Relaxed structures from a DFT study of an ordered monolayer of the sulfonic acid C6H6O3S (R-SO3H → RSO3* + H*, R = phenyl, H* on a surface anion) on bare monoclinic WO3(001)

They can include metastable forms, forms that only their symmetry keeps from distorting, and reference structures, such as a clean host or a free molecule. Many lattices were held, and may come from another functional. Learned potentials proposed many of the starting structures, and made any amorphous part.

A slab (12 C, 12 H, 54 O, 2 S and 16 W atoms), relaxed in rev-vdW-DF2 with the first 32 atoms held:
96
Lattice="5.1873 5.2081 0 -5.2289 5.2081 0 0 0 42" pbc="T T F"
O -1.098 1.441 1.007
O -0.805 6.32 1
O -2.29 4.812 2.746
O 2.88 4.854 2.699
W -1.08 6.256 2.661
W 4.048 6.331 2.661
O -4.856 5.127 2.781
O -2.564 7.489 2.782
O 0.109 2.528 3.24
O 0.368 5.108 3.168
O 2.628 7.508 3.171
O 0.051 7.768 3.194
W 1.564 3.659 3.407
W -3.744 3.763 3.408
O 4.067 5.947 4.964
O -1.424 6.228 4.975
O 1.916 3.687 5.095
O -3.694 4.072 5.104
W -1.072 1.102 6.664
O 0.459 2.131 6.727
O -2.209 2.538 6.728
O 0.05 4.708 6.725
W -1.014 6.202 6.665
O 0.395 7.387 6.666
O 2.626 5.152 7.223
O -2.19 7.699 7.233
O -0.018 9.959 7.222
W 1.601 3.622 7.293
W -3.709 3.694 7.293
O -2.533 5.107 7.284
O -0.984 1.367 8.868
O -0.675 6.237 8.857
O 1.199 3.581 9.011
O 1.503 8.452 9
O 3.125 4.649 10.55
O -2.036 4.6 10.62
O -4.63 5.122 10.639
W -1.031 6.173 10.594
W 4.228 6.151 10.591
O -2.555 7.256 10.634
O 0.552 5.147 11.119
O 2.678 7.229 11.12
O 0.024 7.738 11.134
O 0.09 2.484 11.204
W 1.589 3.59 11.166
W 1.594 8.748 11.166
O 4.216 5.771 12.762
O -1.348 6.089 12.762
O 2.014 3.571 12.883
O -3.517 3.914 12.894
O 0.122 2.479 14.445
W -0.998 0.997 14.477
O 0.548 5.091 14.537
W -0.964 6.174 14.487
O 2.653 7.252 14.531
O 0.043 7.736 14.512
O -4.696 5.121 15.047
O -2.524 7.218 15.029
W 1.653 3.546 15.066
W -3.602 3.619 15.073
O -2.024 4.634 15.062
O 3.13 4.692 15.102
O -0.926 1.469 16.75
O 1.164 3.573 16.756
O -0.59 6.314 16.76
O 1.523 8.353 16.767
H 0.022 3.925 17.418
H 1.848 7.17 17.394
O -0.907 4.181 17.925
O 3.875 4.527 17.929
S -1.322 5.657 17.866
O -2.752 5.781 17.854
S 3.637 5.939 17.869
O 2.124 6.226 17.856
H -2.096 7.994 19.257
C -0.992 1.438 19.399
H -4.431 5.437 19.371
C -0.732 6.326 19.4
H -2.707 2.738 19.648
H 0.688 4.735 19.773
C 0.211 0.963 19.926
C -1.33 7.503 19.857
C -1.77 2.38 20.077
C 0.245 5.66 20.145
C -0.917 8.037 21.078
C 0.646 1.454 21.157
C -1.327 2.853 21.312
C 0.633 6.196 21.373
H -1.361 8.969 21.436
H -3.636 6.309 21.574
C 0.059 7.384 21.836
C -0.123 2.393 21.851
H -1.926 3.591 21.852
H 1.394 5.685 21.967
H 0.22 2.771 22.817
H 0.374 7.802 22.795

A slab (12 C, 12 H, 54 O, 2 S and 16 W atoms), relaxed in rev-vdW-DF2 with the first 32 atoms held:
96
Lattice="5.1873 5.2081 0 -5.2289 5.2081 0 0 0 42" pbc="T T F"
O -1.098 1.441 1.007
O -0.805 6.32 1
O -2.29 4.812 2.746
O 2.88 4.854 2.699
W -1.08 6.256 2.661
W 4.048 6.331 2.661
O -4.856 5.127 2.781
O -2.564 7.489 2.782
O 0.109 2.528 3.24
O 0.368 5.108 3.168
O 2.628 7.508 3.171
O 0.051 7.768 3.194
W 1.564 3.659 3.407
W -3.744 3.763 3.408
O 4.067 5.947 4.964
O -1.424 6.228 4.975
O 1.916 3.687 5.095
O -3.694 4.072 5.104
W -1.072 1.102 6.664
O 0.459 2.131 6.727
O -2.209 2.538 6.728
O 0.05 4.708 6.725
W -1.014 6.202 6.665
O 0.395 7.387 6.666
O 2.626 5.152 7.223
O -2.19 7.699 7.233
O -0.018 9.959 7.222
W 1.601 3.622 7.293
W -3.709 3.694 7.293
O -2.533 5.107 7.284
O -0.984 1.367 8.868
O -0.675 6.237 8.857
O 1.195 3.579 9.01
O 1.508 8.451 8.999
O 3.122 4.645 10.536
O -2.033 4.601 10.628
O -4.628 5.121 10.635
W 4.224 6.142 10.589
W -1.033 6.183 10.594
O -2.56 7.253 10.627
O 0.552 5.148 11.12
O 2.676 7.225 11.118
O 0.024 7.742 11.123
O 0.088 2.481 11.211
W 1.581 3.59 11.164
W 1.601 8.749 11.161
O 4.214 5.752 12.747
O -1.335 6.102 12.764
O 2.029 3.574 12.876
O -3.521 3.905 12.893
O 0.594 7.205 14.432
W -0.901 0.923 14.475
O 0.665 1.936 14.503
O -1.984 2.434 14.523
O 0.166 4.545 14.519
W -0.879 6.079 14.473
O 2.755 5.063 15.038
O -1.973 7.605 15.044
O 0.114 9.785 15.021
W -3.531 3.538 15.055
W 1.745 3.476 15.063
O -2.39 5.013 15.109
O -0.757 1.295 16.739
O -0.406 6.155 16.737
O 1.682 8.24 16.744
O 1.267 3.425 16.755
H 0.075 3.747 17.383
H 2.036 7.125 17.396
O -0.866 4.02 17.843
O 3.899 4.339 17.828
S 3.774 5.768 17.846
S -1.146 5.536 17.859
O -2.556 5.783 17.922
O 2.303 6.188 17.913
H -4.3 4.983 19.221
C -0.733 1.144 19.378
C -0.432 6.09 19.387
H -1.63 7.887 19.359
H 0.859 4.368 19.634
C 0.445 0.541 19.826
H -2.32 2.563 19.766
C -0.9 7.296 19.914
C -1.393 2.118 20.131
C 0.507 5.307 20.064
C -4.242 6.157 21.045
C -0.405 7.729 21.145
C 0.984 5.749 21.297
C -0.849 2.5 21.357
H -3.308 5.709 21.396
H -0.753 8.677 21.561
C 0.341 1.923 21.811
H 1.719 5.146 21.836
C 0.531 6.955 21.837
H -1.355 3.26 21.957
H 0.765 2.234 22.769
H 0.913 7.296 22.802

A slab (12 C, 12 H, 54 O, 2 S and 16 W atoms), relaxed in rev-vdW-DF2 with the first 32 atoms held:
96
Lattice="5.1873 5.2081 0 -5.2289 5.2081 0 0 0 42" pbc="T T F"
O -1.098 1.441 1.007
O -0.805 6.32 1
O -2.29 4.812 2.746
O 2.88 4.854 2.699
W -1.08 6.256 2.661
W 4.048 6.331 2.661
O -4.856 5.127 2.781
O -2.564 7.489 2.782
O 0.109 2.528 3.24
O 0.368 5.108 3.168
O 2.628 7.508 3.171
O 0.051 7.768 3.194
W 1.564 3.659 3.407
W -3.744 3.763 3.408
O 4.067 5.947 4.964
O -1.424 6.228 4.975
O 1.916 3.687 5.095
O -3.694 4.072 5.104
W -1.072 1.102 6.664
O 0.459 2.131 6.727
O -2.209 2.538 6.728
O 0.05 4.708 6.725
W -1.014 6.202 6.665
O 0.395 7.387 6.666
O 2.626 5.152 7.223
O -2.19 7.699 7.233
O -0.018 9.959 7.222
W 1.601 3.622 7.293
W -3.709 3.694 7.293
O -2.533 5.107 7.284
O -0.984 1.367 8.868
O -0.675 6.237 8.857
O 1.198 3.579 9.011
O 1.509 8.452 8.999
O 3.125 4.646 10.545
O -2.034 4.604 10.636
O -4.628 5.123 10.641
W 4.225 6.147 10.59
W -1.031 6.184 10.594
O -2.559 7.253 10.638
O 0.552 5.15 11.118
O 2.676 7.226 11.12
O 0.023 7.743 11.122
O 0.088 2.484 11.21
W 1.582 3.592 11.167
W 1.6 8.75 11.165
O 4.223 5.758 12.754
O -1.328 6.1 12.773
O 2.017 3.582 12.881
O -3.527 3.898 12.897
W -0.892 0.919 14.481
O 0.665 1.938 14.526
O -1.978 2.436 14.542
W -0.898 6.084 14.487
O 0.589 7.196 14.462
O 0.154 4.548 14.554
O 2.753 5.074 15.045
O -1.976 7.617 15.035
O 0.108 9.782 15.029
W -3.53 3.526 15.07
W 1.739 3.494 15.072
O -2.405 5.019 15.111
O -0.76 1.289 16.779
O 1.299 3.434 16.77
O -0.476 6.165 16.787
O 1.691 8.25 16.757
H 0.122 3.791 17.481
H 2.049 7.068 17.463
O -0.809 4.018 17.946
O 3.871 4.325 17.865
S -1.174 5.52 17.917
S 3.77 5.755 17.874
O 2.274 6.135 17.924
O -2.601 5.631 17.985
H 1.069 1.9 18.544
H 0.13 8.044 18.528
C -0.767 1.157 19.406
C -0.493 6.176 19.418
C 0.041 7.463 19.444
C 0.497 1.741 19.455
H -1.028 4.392 20.529
H 2.665 5.703 20.494
C -0.616 5.403 20.578
C 3.66 6.149 20.561
C 1.022 2.103 20.698
H 2.017 2.555 20.745
C 0.451 7.996 20.667
H 0.871 9.006 20.695
C -0.994 1.318 21.792
C -0.196 5.948 21.791
C 0.331 7.243 21.837
C 0.281 1.891 21.862
H -0.281 5.353 22.704
H 3.609 6.369 22.702
H 0.696 2.177 22.832
H 0.656 7.664 22.792

A slab (6 C, 6 H, 51 O, 1 S and 16 W atoms), relaxed in rev-vdW-DF2 with the first 32 atoms held:
80
Lattice="5.1873 5.2081 0 -5.2289 5.2081 0 0 0 42" pbc="T T F"
O -1.098 1.441 1.007
O -0.805 6.32 1
O -2.29 4.812 2.746
O 2.88 4.854 2.699
W -1.08 6.256 2.661
W 4.048 6.331 2.661
O -4.856 5.127 2.781
O -2.564 7.489 2.782
O 0.109 2.528 3.24
O 0.368 5.108 3.168
O 2.628 7.508 3.171
O 0.051 7.768 3.194
W 1.564 3.659 3.407
W -3.744 3.763 3.408
O 4.067 5.947 4.964
O -1.424 6.228 4.975
O 1.916 3.687 5.095
O -3.694 4.072 5.104
W -1.072 1.102 6.664
O 0.459 2.131 6.727
O -2.209 2.538 6.728
O 0.05 4.708 6.725
W -1.014 6.202 6.665
O 0.395 7.387 6.666
O 2.626 5.152 7.223
O -2.19 7.699 7.233
O -0.018 9.959 7.222
W 1.601 3.622 7.293
W -3.709 3.694 7.293
O -2.533 5.107 7.284
O -0.984 1.367 8.868
O -0.675 6.237 8.857
O 1.199 3.58 9.014
O 1.52 8.454 8.999
O 3.116 4.647 10.548
O -4.63 5.115 10.632
W 4.227 6.138 10.578
W -1.021 6.197 10.596
O -2.556 7.258 10.641
O -2.03 4.613 10.662
O 0.546 5.143 11.135
O 2.69 7.224 11.137
O 0.032 7.738 11.119
O 0.09 2.47 11.219
W 1.578 3.586 11.181
W 1.617 8.753 11.184
O 4.241 5.701 12.734
O -1.338 6.142 12.803
O 2.014 3.567 12.898
O -3.537 3.891 12.91
W 4.3 6.061 14.446
O 0.159 4.576 14.525
W -0.956 6.097 14.525
O 0.544 7.233 14.54
O 0.612 1.946 14.625
O -1.978 2.372 14.662
W 1.684 3.529 15.109
O -2.414 5.003 15.121
O 2.766 5.074 15.093
O -2.035 7.612 15.088
O 0.097 9.83 15.15
W 1.663 8.681 15.181
O -0.486 6.005 16.74
O 1.29 3.518 16.817
O 1.709 8.303 16.854
H -3.15 6.9 17.773
H 0.886 4.426 17.977
S -0.52 6.053 18.209
C -3.191 6.044 18.447
H -0.091 0.962 18.746
O 0.605 5.096 18.712
C -2.026 5.353 18.792
O -0.361 7.337 18.816
C -4.4 5.639 19.006
C -2.041 4.267 19.668
H -1.116 3.75 19.926
C -4.433 4.567 19.899
C -3.262 3.878 20.218
H -0.194 9.455 20.33
H 1.886 8.231 20.895

A slab (6 C, 6 H, 51 O, 1 S and 16 W atoms), relaxed in rev-vdW-DF2 with the first 32 atoms held:
80
Lattice="5.1873 5.2081 0 -5.2289 5.2081 0 0 0 42" pbc="T T F"
O -1.098 1.441 1.007
O -0.805 6.32 1
O -2.29 4.812 2.746
O 2.88 4.854 2.699
W -1.08 6.256 2.661
W 4.048 6.331 2.661
O -4.856 5.127 2.781
O -2.564 7.489 2.782
O 0.109 2.528 3.24
O 0.368 5.108 3.168
O 2.628 7.508 3.171
O 0.051 7.768 3.194
W 1.564 3.659 3.407
W -3.744 3.763 3.408
O 4.067 5.947 4.964
O -1.424 6.228 4.975
O 1.916 3.687 5.095
O -3.694 4.072 5.104
W -1.072 1.102 6.664
O 0.459 2.131 6.727
O -2.209 2.538 6.728
O 0.05 4.708 6.725
W -1.014 6.202 6.665
O 0.395 7.387 6.666
O 2.626 5.152 7.223
O -2.19 7.699 7.233
O -0.018 9.959 7.222
W 1.601 3.622 7.293
W -3.709 3.694 7.293
O -2.533 5.107 7.284
O -0.984 1.367 8.868
O -0.675 6.237 8.857
O 1.202 3.574 9.012
O 1.513 8.457 9.003
O 3.123 4.647 10.551
O -4.624 5.115 10.639
W 4.231 6.142 10.579
W -1.017 6.18 10.597
O -2.03 4.605 10.652
O -2.549 7.253 10.659
O 0.553 5.148 11.114
O 2.685 7.224 11.13
O 0.031 7.738 11.135
O 0.088 2.473 11.213
W 1.586 3.584 11.183
W 1.609 8.748 11.182
O 4.243 5.719 12.735
O -1.313 6.091 12.807
O 1.994 3.587 12.896
O -3.517 3.89 12.918
W -0.938 6.135 14.531
W 4.295 6.05 14.453
O 0.582 7.225 14.487
O -1.966 2.397 14.634
O 0.159 4.586 14.64
O 0.6 1.94 14.703
O -2.009 7.627 15.025
W -3.491 3.489 15.114
O -2.412 5.013 15.149
O 2.792 5.093 15.132
O 0.114 9.798 15.081
W 1.67 3.529 15.183
O -0.499 6.178 16.761
O 1.654 8.297 16.818
O 1.414 3.462 16.876
H -3.119 5.016 17.956
H 0.984 7.597 17.987
S -0.563 6.101 18.228
C -3.218 5.928 18.547
O -0.368 4.809 18.809
C -2.101 6.727 18.81
O 0.503 7.108 18.762
H -0.105 0.488 18.87
C 0.779 1.098 19.074
C -2.185 7.884 19.585
H -1.295 8.482 19.785
C 0.677 2.247 19.861
C 1.803 3.031 20.113
H -0.291 2.548 20.264
H 1.71 3.94 20.71

A slab (6 C, 6 H, 51 O, 1 S and 16 W atoms), relaxed in rev-vdW-DF2 with the first 32 atoms held:
80
Lattice="5.1873 5.2081 0 -5.2289 5.2081 0 0 0 42" pbc="T T F"
O -1.098 1.441 1.007
O -0.805 6.32 1
O -2.29 4.812 2.746
O 2.88 4.854 2.699
W -1.08 6.256 2.661
W 4.048 6.331 2.661
O -4.856 5.127 2.781
O -2.564 7.489 2.782
O 0.109 2.528 3.24
O 0.368 5.108 3.168
O 2.628 7.508 3.171
O 0.051 7.768 3.194
W 1.564 3.659 3.407
W -3.744 3.763 3.408
O 4.067 5.947 4.964
O -1.424 6.228 4.975
O 1.916 3.687 5.095
O -3.694 4.072 5.104
W -1.072 1.102 6.664
O 0.459 2.131 6.727
O -2.209 2.538 6.728
O 0.05 4.708 6.725
W -1.014 6.202 6.665
O 0.395 7.387 6.666
O 2.626 5.152 7.223
O -2.19 7.699 7.233
O -0.018 9.959 7.222
W 1.601 3.622 7.293
W -3.709 3.694 7.293
O -2.533 5.107 7.284
O -0.984 1.367 8.868
O -0.675 6.237 8.857
O 1.197 3.572 9.011
O 1.51 8.465 9.004
O 3.115 4.647 10.54
W 4.211 6.145 10.58
W -1.011 6.181 10.598
O -2.035 4.61 10.658
O -4.636 5.121 10.664
O -2.549 7.252 10.652
O 0.551 5.141 11.12
O 2.678 7.229 11.12
O 0.031 7.74 11.133
O 0.084 2.468 11.225
W 1.584 3.571 11.184
W 1.603 8.762 11.188
O 4.178 5.717 12.743
O -1.314 6.111 12.8
O 2.014 3.57 12.893
O -3.514 3.884 12.926
W 4.266 6.045 14.458
W -0.913 6.117 14.52
O 0.579 7.236 14.504
O 0.585 1.927 14.642
O 0.17 4.573 14.584
O -1.986 2.381 14.703
W -3.501 3.51 15.149
O -2.398 5.004 15.144
O -2.014 7.595 15.067
O 0.103 9.802 15.081
W 1.67 3.49 15.175
O 2.78 5.061 15.163
O -0.409 6.046 16.725
O 1.32 3.401 16.855
O 1.606 8.354 16.861
H 0.449 8.077 17.83
S -0.778 6.325 18.122
H 2.088 6.41 18.445
O -0.36 7.807 18.415
O -2.136 6.139 18.527
C 1.692 5.573 19.025
C 0.316 5.331 19.083
H 3.628 4.868 19.649
C 2.549 4.708 19.699
H -1.297 4.09 19.8
C -0.218 4.253 19.788
C 2.033 3.617 20.404
C 0.657 3.393 20.453
H 2.714 2.928 20.907
H 0.26 2.538 21.003
